Relaxed crystal structures

NiCu5Zn2 (I4/mmm), relaxed in r2SCAN:
{"group": "I4/mmm", "cell": {"a": 5.077, "c": 7.265}, "sites": [["Ni", "2a", 0, 0, 0], ["Cu", "2b", 0, 0, 0.5], ["Zn", "4c", 0, 0.5, 0], ["Cu", "8f", 0.25, 0.25, 0.25]]}

CaCu5 (P6/mmm), relaxed in PBEsol:
{"group": "P6/mmm", "cell": {"a": 5.021, "c": 3.981}, "sites": [["Ca", "1a", 0, 0, 0], ["Cu", "2c", "1/3", "2/3", 0], ["Cu", "3g", 0.5, 0, 0.5]]}

CuBe (Pm-3m), relaxed in revTPSS:
{"group": "Pm-3m", "cell": {"a": 2.664}, "sites": [["Cu", "1a", 0, 0, 0], ["Be", "1b", 0.5, 0.5, 0.5]]}
